Relaxed structures: P4/nmm SnO(001) on Cmce BaSiN2(010)

6 cells of SnO(001) on 2 of BaSiN2(010), with [100] along [001]; the film is strained by −0.3% and −1.7% in the plane and +0.9% along its normal. The learned potential PET-MAD placed the film on the substrate, for up to three pairs of terminations. DFT then relaxed up to 6 Å on each side of the interface, with the rest of the substrate held and the rest of the film rigid, and the same atoms of each slab alone.

The interface (32 Ba, 64 N, 60 O, 32 Si and 60 Sn atoms), relaxed in r2SCAN+rVV10:
248
Lattice="0 7.5741 0 -11.1989 0 0 0 0 60.48" pbc="T T F"
Ba -8.394 0.371 7.16
Ba -2.795 0.371 7.16
Ba -11.195 3.434 7.153
Ba -5.595 3.434 7.153
N -5.6 0.67 7.868
N 0 0.67 7.868
N -8.398 3.132 7.869
N -2.798 3.132 7.869
N -9.798 5.685 7.955
N -6.998 5.688 7.952
N -4.199 5.685 7.955
N -1.398 5.688 7.952
Si -8.396 4.818 8.434
Si -2.797 4.818 8.434
Si -11.197 6.558 8.433
Si -5.598 6.558 8.433
Si -11.196 1.087 9.594
Si -5.597 1.087 9.594
Si -8.396 2.716 9.596
Si -2.796 2.716 9.596
N -9.796 1.901 10.157
N -6.998 1.9 10.158
N -4.196 1.901 10.157
N -1.398 1.9 10.158
N -8.396 4.391 10.167
N -2.797 4.391 10.167
N -11.197 6.987 10.164
N -5.598 6.987 10.164
Ba -11.198 4.317 10.889
Ba -5.598 4.317 10.889
Ba -8.395 7.06 10.887
Ba -2.796 7.06 10.887
Ba -5.599 0.492 12.836
Ba 0 0.492 12.836
Ba -8.399 3.295 12.836
Ba -2.8 3.295 12.836
N -8.399 0.611 13.552
N -2.8 0.611 13.552
N -5.599 3.176 13.552
N 0 3.176 13.552
N -9.799 5.681 13.601
N -6.999 5.681 13.601
N -4.2 5.681 13.601
N -1.4 5.681 13.601
Si -5.599 4.85 14.146
Si 0 4.85 14.146
Si -8.399 6.511 14.146
Si -2.8 6.511 14.146
Si -8.399 1.063 15.267
Si -2.8 1.063 15.267
Si -5.599 2.724 15.267
Si 0 2.724 15.267
N -9.799 1.893 15.812
N -6.999 1.893 15.812
N -4.2 1.893 15.812
N -1.4 1.893 15.812
N -5.599 4.398 15.861
N 0 4.398 15.861
N -8.399 6.963 15.861
N -2.8 6.963 15.861
Ba -8.399 4.279 16.577
Ba -2.8 4.279 16.577
Ba -5.599 7.082 16.577
Ba 0 7.082 16.577
Ba -8.399 0.492 18.521
Ba -2.8 0.492 18.521
Ba -5.599 3.295 18.521
Ba 0 3.295 18.521
N -5.599 0.611 19.237
N 0 0.611 19.237
N -8.399 3.176 19.237
N -2.8 3.176 19.237
N -9.799 5.681 19.286
N -6.999 5.681 19.286
N -4.2 5.681 19.286
N -1.4 5.681 19.286
Si -8.399 4.85 19.831
Si -2.8 4.85 19.831
Si -5.599 6.511 19.831
Si 0 6.511 19.831
Si -5.599 1.063 20.952
Si 0 1.063 20.952
Si -8.399 2.724 20.952
Si -2.8 2.724 20.952
N -9.799 1.893 21.497
N -6.999 1.893 21.497
N -4.2 1.893 21.497
N -1.4 1.893 21.497
N -8.399 4.398 21.547
N -2.8 4.398 21.547
N -5.599 6.963 21.547
N 0 6.963 21.547
Ba -5.599 4.279 22.262
Ba 0 4.279 22.262
Ba -8.399 7.082 22.262
Ba -2.8 7.082 22.262
Ba -5.599 0.51 24.214
Ba 0 0.511 24.22
Ba -8.4 3.254 24.206
Ba -2.799 3.254 24.208
N -8.399 0.576 24.918
N -2.801 0.576 24.92
N -5.6 3.183 24.914
N -0.001 3.19 24.919
N -9.799 5.667 24.923
N -7 5.667 24.928
N -4.199 5.668 24.928
N -1.4 5.669 24.923
Si -5.599 4.855 25.496
Si -0.001 4.863 25.5
Si -8.401 6.478 25.497
Si -2.798 6.478 25.498
Si -8.402 1.006 26.657
Si -2.799 1.006 26.659
Si -5.6 2.751 26.655
Si -0.002 2.757 26.658
N -9.803 1.879 27.104
N -6.998 1.875 27.105
N -4.202 1.875 27.107
N -1.399 1.88 27.107
N -5.599 4.429 27.209
N -0.002 4.437 27.216
N -8.404 6.902 27.217
N -2.796 6.902 27.219
Ba -8.398 4.153 27.909
Ba -2.804 4.151 27.925
Ba -5.6 7.184 27.934
Ba -0.001 7.209 27.985
Sn -9.218 0.773 31.528
Sn -5.474 0.771 31.538
Sn -1.726 0.772 31.53
Sn -5.469 4.584 31.539
Sn -9.205 4.572 31.569
Sn -1.742 4.575 31.564
O -5.473 2.662 32.632
O -11.071 0.776 32.73
O -7.351 0.777 32.68
O -3.596 0.775 32.672
O -9.206 2.678 32.665
O -1.739 2.675 32.659
O -11.075 4.564 32.684
O -7.327 4.567 32.706
O -3.613 4.569 32.715
O -9.209 6.448 32.683
O -5.473 6.469 32.696
O -1.736 6.452 32.685
Sn -11.073 2.666 33.876
Sn -7.336 2.665 33.862
Sn -3.608 2.663 33.86
Sn -11.072 6.461 33.889
Sn -7.339 6.465 33.883
Sn -3.606 6.467 33.884
Sn -9.206 0.779 36.31
Sn -5.473 0.779 36.31
Sn -1.74 0.779 36.31
Sn -9.206 4.566 36.31
Sn -5.473 4.566 36.31
Sn -1.74 4.566 36.31
O -11.072 0.781 37.487
O -7.339 0.781 37.487
O -3.606 0.781 37.487
O -9.206 2.672 37.461
O -5.473 2.672 37.461
O -1.74 2.672 37.461
O -11.072 4.568 37.487
O -7.339 4.568 37.487
O -3.606 4.568 37.487
O -9.206 6.46 37.461
O -5.473 6.46 37.461
O -1.74 6.46 37.461
Sn -11.072 2.673 38.638
Sn -7.34 2.673 38.638
Sn -3.607 2.673 38.638
Sn -11.072 6.46 38.638
Sn -7.34 6.46 38.638
Sn -3.607 6.46 38.638
Sn -9.206 0.779 41.125
Sn -5.473 0.779 41.125
Sn -1.74 0.779 41.125
Sn -9.206 4.566 41.125
Sn -5.473 4.566 41.125
Sn -1.74 4.566 41.125
O -11.072 0.781 42.301
O -7.339 0.781 42.301
O -3.606 0.781 42.301
O -9.206 2.672 42.275
O -5.473 2.672 42.275
O -1.74 2.672 42.275
O -11.072 4.568 42.301
O -7.339 4.568 42.301
O -3.606 4.568 42.301
O -9.206 6.46 42.275
O -5.473 6.46 42.275
O -1.74 6.46 42.275
Sn -11.072 2.673 43.453
Sn -7.34 2.673 43.453
Sn -3.607 2.673 43.453
Sn -11.072 6.46 43.453
Sn -7.34 6.46 43.453
Sn -3.607 6.46 43.453
Sn -9.206 0.779 45.939
Sn -5.473 0.779 45.939
Sn -1.74 0.779 45.939
Sn -9.206 4.566 45.939
Sn -5.473 4.566 45.939
Sn -1.74 4.566 45.939
O -11.072 0.781 47.115
O -7.339 0.781 47.115
O -3.606 0.781 47.115
O -9.206 2.672 47.09
O -5.473 2.672 47.09
O -1.74 2.672 47.09
O -11.072 4.568 47.115
O -7.339 4.568 47.115
O -3.606 4.568 47.115
O -9.206 6.46 47.09
O -5.473 6.46 47.09
O -1.74 6.46 47.09
Sn -11.072 2.673 48.267
Sn -7.34 2.673 48.267
Sn -3.607 2.673 48.267
Sn -11.072 6.46 48.267
Sn -7.34 6.46 48.267
Sn -3.607 6.46 48.267
Sn -9.211 0.784 50.85
Sn -5.478 0.784 50.85
Sn -1.745 0.784 50.85
Sn -9.211 4.571 50.85
Sn -5.478 4.571 50.85
Sn -1.745 4.571 50.85
O -11.077 0.785 52.031
O -7.344 0.785 52.031
O -3.611 0.785 52.031
O -9.209 2.678 51.999
O -5.476 2.678 51.999
O -1.743 2.678 51.999
O -11.077 4.572 52.031
O -7.344 4.572 52.031
O -3.611 4.572 52.031
O -9.209 6.465 51.999
O -5.476 6.465 51.999
O -1.743 6.465 51.999
Sn -11.074 2.676 53.19
Sn -7.341 2.676 53.19
Sn -3.608 2.676 53.19
Sn -11.074 6.463 53.19
Sn -7.341 6.463 53.19
Sn -3.608 6.463 53.19

The strained slab of P4/nmm SnO(001) alone (60 O and 60 Sn atoms), relaxed in r2SCAN+rVV10:
120
Lattice="0 7.5741 0 -11.1989 0 0 0 0 35.84" pbc="T T F"
Sn -9.203 0.767 7.056
Sn -5.47 0.766 7.057
Sn -1.737 0.767 7.057
Sn -9.204 4.554 7.057
Sn -5.471 4.553 7.057
Sn -1.738 4.554 7.057
O -11.069 0.767 8.24
O -7.337 0.766 8.24
O -3.604 0.767 8.24
O -9.204 2.66 8.212
O -5.47 2.66 8.212
O -1.738 2.661 8.212
O -11.07 4.555 8.24
O -7.337 4.554 8.24
O -3.605 4.554 8.24
O -9.203 6.448 8.212
O -5.471 6.447 8.212
O -1.737 6.447 8.212
Sn -11.07 2.661 9.391
Sn -7.337 2.66 9.39
Sn -3.604 2.661 9.391
Sn -11.069 6.448 9.391
Sn -7.337 6.447 9.391
Sn -3.604 6.447 9.39
Sn -9.199 0.764 11.946
Sn -5.466 0.764 11.946
Sn -1.733 0.764 11.946
Sn -9.199 4.551 11.946
Sn -5.466 4.551 11.946
Sn -1.733 4.551 11.946
O -11.066 0.766 13.123
O -7.333 0.766 13.123
O -3.6 0.766 13.123
O -9.2 2.657 13.097
O -5.466 2.657 13.097
O -1.734 2.657 13.097
O -11.066 4.553 13.123
O -7.333 4.553 13.123
O -3.6 4.553 13.123
O -9.2 6.444 13.097
O -5.466 6.444 13.097
O -1.734 6.444 13.097
Sn -11.066 2.658 14.274
Sn -7.333 2.658 14.274
Sn -3.6 2.658 14.274
Sn -11.066 6.445 14.274
Sn -7.333 6.445 14.274
Sn -3.6 6.445 14.274
Sn -9.199 0.764 16.761
Sn -5.466 0.764 16.761
Sn -1.733 0.764 16.761
Sn -9.199 4.551 16.761
Sn -5.466 4.551 16.761
Sn -1.733 4.551 16.761
O -11.066 0.766 17.937
O -7.333 0.766 17.937
O -3.6 0.766 17.937
O -9.2 2.657 17.911
O -5.466 2.657 17.911
O -1.734 2.657 17.911
O -11.066 4.553 17.937
O -7.333 4.553 17.937
O -3.6 4.553 17.937
O -9.2 6.444 17.911
O -5.466 6.444 17.911
O -1.734 6.444 17.911
Sn -11.066 2.658 19.088
Sn -7.333 2.658 19.088
Sn -3.6 2.658 19.088
Sn -11.066 6.445 19.088
Sn -7.333 6.445 19.088
Sn -3.6 6.445 19.088
Sn -9.199 0.764 21.575
Sn -5.466 0.764 21.575
Sn -1.733 0.764 21.575
Sn -9.199 4.551 21.575
Sn -5.466 4.551 21.575
Sn -1.733 4.551 21.575
O -9.2 2.657 22.726
O -5.466 2.657 22.726
O -1.734 2.657 22.726
O -9.2 6.444 22.726
O -5.466 6.444 22.726
O -1.734 6.444 22.726
O -11.066 0.766 22.751
O -7.333 0.766 22.751
O -3.6 0.766 22.751
O -11.066 4.553 22.751
O -7.333 4.553 22.751
O -3.6 4.553 22.751
Sn -11.066 2.658 23.903
Sn -7.333 2.658 23.903
Sn -3.6 2.658 23.903
Sn -11.066 6.445 23.903
Sn -7.333 6.445 23.903
Sn -3.6 6.445 23.903
Sn -9.204 0.769 26.486
Sn -5.471 0.769 26.486
Sn -1.738 0.769 26.486
Sn -9.204 4.556 26.486
Sn -5.471 4.556 26.486
Sn -1.738 4.556 26.486
O -9.202 2.663 27.634
O -5.469 2.663 27.634
O -1.736 2.663 27.634
O -9.202 6.45 27.634
O -5.469 6.45 27.634
O -1.736 6.45 27.634
O -11.071 0.77 27.667
O -7.338 0.77 27.667
O -3.605 0.77 27.667
O -11.071 4.557 27.667
O -7.338 4.557 27.667
O -3.605 4.557 27.667
Sn -11.067 2.661 28.826
Sn -7.334 2.661 28.826
Sn -3.601 2.661 28.826
Sn -11.067 6.448 28.826
Sn -7.334 6.448 28.826
Sn -3.601 6.448 28.826
